Relaxed structures: Pm-3m ZrIr3(111) on P63/mmc Tc(0001)

1 cell of ZrIr3(111) on 4 of Tc(0001), with [01-1] along [11-20]; the film is strained by −2.0% and −2.0% in the plane and +1.0% along its normal. The learned potential PET-MAD placed the film on the substrate, for up to three pairs of terminations. DFT then relaxed up to 6 Å on each side of the interface, with the rest of the substrate held and the rest of the film rigid, and the same atoms of each slab alone.

The interface (18 Ir, 24 Tc and 6 Zr atoms), relaxed in r2SCAN+rVV10:
48
Lattice="5.4666 0 0 -2.7333 4.7343 0 0 0 38.4" pbc="T T F"
Tc 0.005 1.581 6.935
Tc 2.739 1.581 6.935
Tc -1.362 3.948 6.935
Tc 1.372 3.948 6.935
Tc 1.372 0.795 9.033
Tc 4.106 0.795 9.033
Tc 0.006 3.162 9.033
Tc 2.739 3.162 9.033
Tc 0.001 1.576 11.241
Tc 2.734 1.576 11.241
Tc -1.366 3.943 11.241
Tc 1.368 3.943 11.241
Tc 2.741 3.152 13.343
Tc 1.373 0.784 13.37
Tc 4.102 0.784 13.364
Tc 0.005 3.156 13.364
Tc -0.001 1.577 15.613
Tc 2.731 1.576 15.634
Tc -1.367 3.946 15.634
Tc 1.36 3.948 15.648
Tc 1.366 0.788 17.702
Tc 4.098 0.788 17.708
Tc -0.001 3.156 17.707
Tc 2.732 3.156 17.894
Ir 2.729 1.556 19.971
Ir -1.351 3.957 19.971
Ir 1.342 3.958 19.977
Zr -0.003 1.578 20.186
Zr 2.739 3.151 22.341
Ir 1.377 0.781 22.366
Ir 4.096 0.778 22.366
Ir 0.006 3.163 22.366
Ir -1.359 2.361 24.65
Ir 1.377 2.362 24.653
Ir -2.725 4.725 24.653
Zr 0.008 4.728 24.676
Zr 0.013 1.569 26.955
Ir 2.745 1.57 26.955
Ir -1.354 3.936 26.955
Ir 1.38 3.935 26.955
Ir 1.382 0.778 29.246
Ir 4.111 0.779 29.246
Ir 0.011 3.152 29.246
Zr 2.743 3.146 29.26
Ir -1.354 2.36 31.485
Ir 1.385 2.36 31.486
Ir -2.718 4.721 31.485
Zr 0.014 4.727 31.498

The strained slab of Pm-3m ZrIr3(111) alone (18 Ir and 6 Zr atoms), relaxed in r2SCAN+rVV10:
24
Lattice="5.4666 0 0 -2.7333 4.7343 0 0 0 25.6" pbc="T T F"
Zr -0.01 1.575 7.001
Ir 2.72 1.604 7.126
Ir -1.404 3.931 7.125
Ir 1.357 3.942 7.13
Ir 1.339 0.797 9.334
Ir 4.103 0.798 9.334
Ir -0.014 3.136 9.334
Zr 2.719 3.156 9.37
Ir 5.458 0 11.641
Ir 1.355 2.362 11.641
Ir 4.093 2.362 11.642
Zr -0.009 4.731 11.646
Zr -0.005 1.572 13.941
Ir 2.727 1.574 13.941
Ir -1.372 3.939 13.94
Ir 1.362 3.939 13.941
Ir 1.364 0.782 16.231
Ir 4.093 0.783 16.232
Zr 2.726 3.15 16.245
Ir -0.007 3.155 16.231
Ir 1.367 2.363 18.471
Ir 4.095 2.363 18.47
Zr -0.004 4.731 18.484
Ir 2.731 4.724 18.47
